Relaxed structures from a DFT study of (2,4-dimethylpentadienyl)(ethylcyclopentadienyl)ruthenium adsorbed on amorphous SiO2 with 2.1 OSiMe3 and 2.1 OH per nm²

They can include metastable forms and reference structures, such as a clean host or a free molecule. Learned potentials proposed many of the starting structures, and made any amorphous part.

A slab (C23H56O60RuSi32), relaxed in r2SCAN+rVV10 with the first 34 atoms held:
172
Lattice="12.0481 0 0 -0.1842 12.0409 0 0 0 38" pbc="T T F"
H 6.495 8.504 5
H 1.397 2.37 5.221
H 5.891 4.253 5.189
H 11.44 11.547 5.236
O 0.269 11.591 5.618
O 0.771 2.226 5.933
O 8.161 3.645 6.092
H 10.633 4.226 6.212
Si 6.606 3.958 6.436
Si 6.571 8.685 6.449
Si 0.771 0.764 6.654
O 7.192 10.182 6.744
H 2.94 4.14 6.884
Si 9.444 3.98 7.027
O 5.941 2.668 7.147
O 7.549 7.546 7.092
O 5.076 8.57 7.086
O 2.237 0.405 7.21
O 6.488 5.182 7.481
O 9.145 0.083 7.704
O 11.695 0.874 7.784
O 9.067 5.368 7.81
O 3.884 10.753 7.875
O 9.703 2.679 7.951
Si 7.654 6.183 7.968
Si 7.948 10.878 8
Si 3.326 0.06 8.346
Si 10.2 1.178 8.301
Si 4.285 9.267 8.312
O 8.806 9.659 8.647
O 2.967 8.441 8.835
O 6.863 11.426 9.101
O 5.329 9.28 9.562
O 2.308 11.819 9.685
Si 3.015 4.298 8.329
O 3.025 5.894 8.454
O 4.471 1.162 8.661
Si 5.361 2.514 8.661
O 4.381 3.743 8.991
O 1.803 3.604 9.156
O 7.317 6.428 9.528
Si 2.853 7.018 9.57
O 6.539 2.617 9.781
O 10.334 1.094 9.908
Si 9.213 9.475 10.212
O 1.406 6.775 10.264
O 10.682 10.038 10.509
O 11.736 3.259 10.556
O 4.139 7.026 10.575
Si 1.303 3.319 10.674
O 9.027 7.955 10.697
Si 7.116 11.463 10.714
O 9.039 3.167 10.778
Si 10.453 2.356 10.932
Si 4.978 8.392 10.91
Si 7.601 2.435 10.988
Si 7.683 7.078 10.953
Si 1.997 0.297 11.126
O 7.916 0.854 11.084
O 8.195 10.352 11.096
O 1.979 1.93 11.218
O 0.31 11.846 11.373
O 6.426 7.983 11.488
O 1.698 4.579 11.648
Si 1.163 6.124 11.738
Si 11.393 10.644 11.829
O 5.899 11.215 11.758
O 3.989 9.236 11.869
O 7.986 6.009 12.115
O 2.751 11.604 12.229
O 11.702 6.135 12.336
O 10.712 1.853 12.434
O 0.219 9.395 12.372
O 7.072 2.805 12.477
O 1.94 7.204 12.689
Si 3.351 10.269 12.935
O 10.354 11.304 12.908
Si 1.141 8.481 13.344
Si 5.942 11.241 13.398
Si 10.27 0.762 13.542
H 4.835 4.478 13.524
H 4.198 2.833 13.62
Si 8.28 6.348 13.693
Si 7.306 1.9 13.82
O 9.722 7.099 13.785
O 6.2 0.728 13.891
O 8.731 1.147 13.9
Si 11.232 6.556 13.86
O 2.276 9.497 13.878
O 4.511 10.731 13.938
H 7.064 8.221 13.99
O 7.103 10.268 13.98
C 4.392 3.74 14.198
H 1.908 0.179 14.265
O 7.115 7.302 14.293
O 0.125 7.795 14.393
H 3.425 4.131 14.527
O 8.461 5.033 14.579
H 7.832 4.309 14.725
O 11.106 0.921 14.895
O 11.451 5.321 14.853
H 7.155 10.246 14.961
O 6.995 2.876 15.078
H 11.278 10.005 15.201
C 1.835 0.545 15.289
H 2.1 1.604 15.271
Si 5.495 3.404 15.657
H 5.043 8.531 15.738
H 2.585 0.015 15.881
Si 0.13 0.233 15.957
H 6.146 5.783 16.025
H 1.382 3.407 16.098
H 8.993 9.236 16.104
C 11.668 10.451 16.117
H 8.746 11.108 16.06
H 4.666 1.154 16.175
H 4.5 11.104 16.232
H 7.685 0.34 16.38
H 2.051 5.022 16.354
H 0.538 9.918 16.373
H 10.154 3.124 16.513
Si 11.654 5.098 16.483
C 5.821 4.944 16.643
H 8.179 7.694 16.579
C 4.804 2.07 16.748
C 1.286 4.317 16.692
C 5.02 9 16.71
C 7.988 11.478 16.74
C 8.412 8.718 16.856
H 10.943 10.254 16.91
H 9.319 4.596 17.003
C 4.721 10.364 16.981
H 3.831 2.366 17.149
C 10.255 4.041 17.099
H 4.896 5.236 17.149
H 0.482 7.341 17.052
H 10.772 7.333 17.145
H 6.581 4.765 17.41
C 11.668 6.744 17.356
C 11.952 1 17.636
H 5.467 1.853 17.588
H 0.139 2.063 17.666
H 1.5 4.069 17.735
Ru 6.787 9.898 17.663
H 10.922 0.864 17.972
C 5.27 8.364 17.969
H 10.391 3.765 18.148
H 5.52 7.324 18.114
C 8.209 11.45 18.151
H 0.556 0.486 18.349
C 8.615 8.937 18.252
H 11.727 6.594 18.438
C 4.777 10.574 18.387
H 7.349 1.243 18.518
H 8.14 6.916 18.791
C 8.608 10.251 18.814
H 4.592 11.514 18.886
C 8.107 0.621 18.996
C 5.113 9.332 19.013
H 9.006 1.237 19.096
C 8.664 7.776 19.211
H 9.7 7.472 19.38
H 8.674 10.304 19.898
H 7.764 0.357 19.998
H 8.22 8.023 20.177
C 5.156 9.033 20.479
H 5.786 8.154 20.638
H 4.147 8.74 20.796
H 6.654 10.474 21.075
H 5.001 11.066 21.231
C 5.637 10.187 21.348
H 5.628 9.91 22.403

A slab (C23H56O60RuSi32), relaxed in r2SCAN+rVV10 with the first 34 atoms held:
172
Lattice="12.0481 0 0 -0.1842 12.0409 0 0 0 38" pbc="T T F"
H 6.495 8.504 5
H 1.397 2.37 5.221
H 5.891 4.253 5.189
H 11.44 11.547 5.236
O 0.269 11.591 5.618
O 0.771 2.226 5.933
O 8.161 3.645 6.092
H 10.633 4.226 6.212
Si 6.606 3.958 6.436
Si 6.571 8.685 6.449
Si 0.771 0.764 6.654
O 7.192 10.182 6.744
H 2.94 4.14 6.884
Si 9.444 3.98 7.027
O 5.941 2.668 7.147
O 7.549 7.546 7.092
O 5.076 8.57 7.086
O 2.237 0.405 7.21
O 6.488 5.182 7.481
O 9.145 0.083 7.704
O 11.695 0.874 7.784
O 9.067 5.368 7.81
O 3.884 10.753 7.875
O 9.703 2.679 7.951
Si 7.654 6.183 7.968
Si 7.948 10.878 8
Si 3.326 0.06 8.346
Si 10.2 1.178 8.301
Si 4.285 9.267 8.312
O 8.806 9.659 8.647
O 2.967 8.441 8.835
O 6.863 11.426 9.101
O 5.329 9.28 9.562
O 2.308 11.819 9.685
Si 3.016 4.3 8.33
O 3.016 5.896 8.461
O 4.47 1.164 8.66
Si 5.364 2.514 8.666
O 4.385 3.747 8.989
O 1.805 3.607 9.156
O 7.32 6.425 9.537
Si 2.847 7.021 9.577
O 6.529 2.612 9.805
O 10.333 1.09 9.905
Si 9.205 9.469 10.212
O 1.404 6.786 10.284
O 11.728 3.268 10.539
O 10.685 10.01 10.484
O 4.133 7.029 10.581
Si 1.294 3.323 10.67
O 9.011 7.953 10.714
Si 7.106 11.46 10.708
O 9.039 3.163 10.774
Si 10.455 2.355 10.922
Si 4.958 8.403 10.909
Si 7.607 2.423 11.003
Si 7.658 7.091 10.966
Si 1.998 0.301 11.128
O 7.923 0.843 11.091
O 8.186 10.348 11.092
O 1.965 1.934 11.213
O 0.315 11.829 11.341
O 6.405 8.004 11.494
O 1.681 4.579 11.652
O 5.853 11.228 11.706
Si 1.159 6.127 11.754
O 3.95 9.252 11.845
Si 11.413 10.616 11.793
O 7.929 6.047 12.165
O 0.252 9.37 12.324
O 2.742 11.639 12.262
O 10.732 1.842 12.416
O 11.695 6.157 12.352
O 7.129 2.78 12.515
O 1.945 7.187 12.722
Si 3.346 10.288 12.933
O 10.367 11.266 12.863
Si 1.15 8.483 13.342
Si 5.966 11.199 13.353
Si 10.334 0.722 13.509
H 4.694 3.816 13.619
Si 8.265 6.354 13.733
Si 7.381 1.836 13.834
O 9.71 7.092 13.822
H 7.17 9.339 13.794
O 6.279 0.668 13.867
O 8.81 1.094 13.93
Si 11.233 6.577 13.88
O 2.271 9.513 13.874
O 7.178 10.304 13.911
O 4.543 10.694 13.923
O 7.119 7.395 14.268
H 5.353 5.267 14.375
O 0.11 7.838 14.397
C 4.792 4.348 14.57
O 8.424 5.045 14.633
H 7.828 4.285 14.725
O 11.272 0.862 14.8
H 3.785 4.636 14.878
O 11.466 5.345 14.868
O 7.088 2.774 15.118
H 4.779 8.225 15.067
H 7.02 7.498 15.23
H 4.194 1.293 15.297
H 11.001 9.737 15.354
H 1.622 11.037 15.689
H 1.886 0.756 15.768
Si 5.629 3.247 15.82
H 0.879 2.955 15.903
H 9.528 10.555 15.862
H 7.738 9.223 16.018
C 4.402 8.216 16.078
C 10.585 10.41 16.104
Si 11.636 0.009 16.18
C 4.564 1.776 16.202
H 1.98 4.314 16.155
C 1.259 11.913 16.231
C 1.079 3.824 16.535
Si 11.702 5.022 16.476
H 3.986 10.373 16.465
H 6.865 11.333 16.477
H 9.769 3.479 16.595
H 4.449 6.048 16.599
H 5.101 1.023 16.784
H 3.701 2.103 16.789
C 3.985 9.354 16.822
C 4.24 7.062 16.893
H 1.034 7.025 17.015
C 7.652 8.843 17.032
H 10.627 9.899 17.07
C 10.13 4.326 17.18
H 6.678 5.035 17.184
H 9.347 5.088 17.163
H 11.366 7.352 17.263
H 8.411 8.111 17.277
H 1.639 11.855 17.253
C 6.146 4.102 17.382
C 0.098 6.593 17.375
H 1.291 3.476 17.549
C 7.125 11.28 17.535
H 9.968 1.235 17.551
C 11.018 0.957 17.66
H 8.077 11.805 17.663
H 11.586 1.872 17.827
Ru 5.696 8.374 17.888
H 6.812 3.448 17.951
H 5.289 4.342 18.016
C 7.267 9.848 17.972
C 3.562 8.919 18.116
H 6.366 11.808 18.116
H 10.268 3.999 18.214
C 3.725 7.495 18.16
H 0.99 9.808 18.183
H 0.21 6.39 18.444
H 11.109 0.334 18.555
H 7.945 6.91 18.582
H 3.467 6.856 18.992
C 6.971 7.045 19.031
H 3.203 10.815 18.994
C 1.404 9.618 19.175
C 2.928 9.771 19.17
C 6.892 9.515 19.308
H 6.545 6.118 19.406
H 1.119 8.603 19.455
C 6.661 8.201 19.809
H 0.942 10.31 19.882
H 6.519 10.334 19.918
H 3.321 9.503 20.154
H 5.281 7.194 21.108
C 5.94 8.064 21.122
H 5.349 8.948 21.364
H 6.663 7.909 21.93

A slab (C23H56O60RuSi32), relaxed in r2SCAN+rVV10 with the first 34 atoms held:
172
Lattice="12.0481 0 0 -0.1842 12.0409 0 0 0 38" pbc="T T F"
H 6.495 8.504 5
H 1.397 2.37 5.221
H 5.891 4.253 5.189
H 11.44 11.547 5.236
O 0.269 11.591 5.618
O 0.771 2.226 5.933
O 8.161 3.645 6.092
H 10.633 4.226 6.212
Si 6.606 3.958 6.436
Si 6.571 8.685 6.449
Si 0.771 0.764 6.654
O 7.192 10.182 6.744
H 2.94 4.14 6.884
Si 9.444 3.98 7.027
O 5.941 2.668 7.147
O 7.549 7.546 7.092
O 5.076 8.57 7.086
O 2.237 0.405 7.21
O 6.488 5.182 7.481
O 9.145 0.083 7.704
O 11.695 0.874 7.784
O 9.067 5.368 7.81
O 3.884 10.753 7.875
O 9.703 2.679 7.951
Si 7.654 6.183 7.968
Si 7.948 10.878 8
Si 3.326 0.06 8.346
Si 10.2 1.178 8.301
Si 4.285 9.267 8.312
O 8.806 9.659 8.647
O 2.967 8.441 8.835
O 6.863 11.426 9.101
O 5.329 9.28 9.562
O 2.308 11.819 9.685
Si 3.015 4.295 8.33
O 3.012 5.891 8.454
O 4.47 1.165 8.66
Si 5.365 2.514 8.666
O 4.386 3.747 8.989
O 1.808 3.595 9.16
O 7.332 6.413 9.546
Si 2.847 7.018 9.569
O 6.538 2.617 9.797
O 10.335 1.086 9.906
Si 9.205 9.469 10.211
O 1.403 6.779 10.273
O 10.694 9.991 10.483
O 11.736 3.255 10.557
O 4.134 7.022 10.572
Si 1.302 3.311 10.675
O 9.009 7.956 10.717
Si 7.105 11.468 10.705
O 9.049 3.162 10.778
Si 10.46 2.344 10.932
Si 4.953 8.4 10.904
Si 7.61 2.432 11
Si 7.656 7.095 10.973
Si 2.003 0.288 11.136
O 7.92 0.851 11.095
O 8.187 10.355 11.085
O 1.968 1.921 11.223
O 0.321 11.809 11.354
O 6.4 8.006 11.485
O 1.693 4.574 11.649
Si 1.168 6.122 11.744
O 5.836 11.248 11.685
O 3.942 9.245 11.836
Si 11.408 10.601 11.797
O 7.921 6.093 12.215
O 11.707 6.151 12.347
O 2.747 11.623 12.27
O 10.727 1.825 12.429
O 0.235 9.362 12.366
O 7.128 2.812 12.505
O 1.957 7.185 12.704
O 10.334 11.251 12.837
Si 3.36 10.273 12.939
Si 5.961 11.239 13.331
Si 1.163 8.469 13.351
Si 10.292 0.695 13.502
O 6.225 0.717 13.838
Si 7.352 1.862 13.825
Si 8.254 6.481 13.766
O 9.751 7.099 13.842
H 7.249 9.433 13.779
O 8.773 1.097 13.913
Si 11.259 6.551 13.882
O 2.289 9.494 13.886
O 7.229 10.407 13.851
O 4.566 10.675 13.919
H 4.334 3.997 14.152
O 7.221 7.666 14.237
O 0.155 7.79 14.419
H 5.42 5.296 14.646
H 7.761 4.389 14.694
O 11.214 0.775 14.815
O 8.231 5.235 14.769
O 11.462 5.292 14.84
C 4.796 4.482 15.018
O 7.094 2.806 15.107
H 7.14 7.838 15.19
H 10.836 9.639 15.246
H 4.183 1.365 15.413
H 3.996 4.933 15.611
H 1.479 11.117 15.579
H 0.596 2.653 15.66
H 1.922 3.81 15.746
H 9.335 10.387 15.777
Si 5.735 3.218 16.016
C 10.394 10.271 16.017
H 7.195 10.763 16.019
Si 11.261 11.908 16.189
C 4.641 1.752 16.324
C 1.015 3.469 16.251
Si 11.838 4.86 16.394
C 1.043 11.665 16.417
H 1.753 0.577 16.506
H 5.992 6.535 16.476
H 4.584 10.392 16.474
H 4.416 7.407 16.619
H 9.743 3.576 16.698
H 7.822 6.701 16.738
H 5.186 0.935 16.801
H 1.477 6.642 16.785
H 3.838 2.056 17.003
H 10.461 9.725 16.964
C 6.734 10.68 16.99
C 5.371 7.173 17.087
H 1.304 3.075 17.229
C 10.266 4.361 17.248
H 9.059 7.941 17.189
C 5.343 10.5 17.235
H 9.592 5.219 17.312
C 0.555 6.318 17.274
H 11.923 7.173 17.294
H 1.241 11.086 17.323
C 8.1 7.488 17.429
H 9.667 1.026 17.471
H 7.16 4.615 17.499
C 10.726 0.805 17.629
C 6.435 3.81 17.628
H 11.243 1.752 17.786
Ru 6.463 8.777 18.047
H 6.946 2.976 18.117
H 10.452 4.001 18.264
H 5.653 4.169 18.3
H 0.796 6.055 18.308
C 7.389 10.745 18.264
H 8.447 10.894 18.424
H 10.815 0.221 18.549
C 5.331 7.008 18.505
C 5.136 10.469 18.643
H 3.268 7.57 18.688
C 7.838 7.316 18.824
H 4.182 10.339 19.132
C 4.014 6.989 19.233
H 3.637 5.963 19.297
C 6.529 6.983 19.284
C 6.402 10.623 19.293
H 9.571 8.385 19.491
C 8.905 7.596 19.846
H 9.517 6.702 20.003
H 4.095 7.384 20.247
H 6.396 6.944 20.362
H 8.487 7.897 20.808
C 6.661 10.756 20.761
H 7.687 10.436 20.963
H 6.622 11.821 21.022
H 5.718 8.922 21.412
H 4.664 10.332 21.505
C 5.69 9.988 21.647
H 5.939 10.116 22.701

The free adsorbate (C14H20Ru), relaxed in r2SCAN+rVV10:
35
C14H20Ru
Ru -0.05 -0.014 -0.915
C -2.037 0.699 -0.142
C -1.778 -0.606 0.377
C -1.742 -1.019 1.816
C -1.23 0.058 2.763
C -1.646 -1.485 -0.744
C -1.831 -0.728 -1.95
C -2.066 0.623 -1.562
H -2.176 1.598 0.44
H -2.754 -1.315 2.119
H -1.126 -1.918 1.904
H -1.873 0.94 2.749
H -0.226 0.374 2.475
H -1.198 -0.309 3.79
H -1.464 -2.548 -0.687
H -1.822 -1.11 -2.958
H -2.217 1.453 -2.236
C 1.128 1.471 -1.963
C 1.389 1.553 -0.562
C 1.102 2.82 0.199
C 1.789 0.404 0.186
C 1.784 -0.945 -0.28
C 1.873 -2.043 0.745
C 1.555 -1.247 -1.658
H 0.616 2.333 -2.383
H 1.838 1.025 -2.645
H 0.301 3.38 -0.283
H 1.988 3.463 0.209
H 0.815 2.622 1.234
H 1.876 0.539 1.261
H 1.533 -1.716 1.73
H 2.908 -2.387 0.841
H 1.275 -2.902 0.437
H 2.128 -0.771 -2.441
H 1.335 -2.292 -1.865
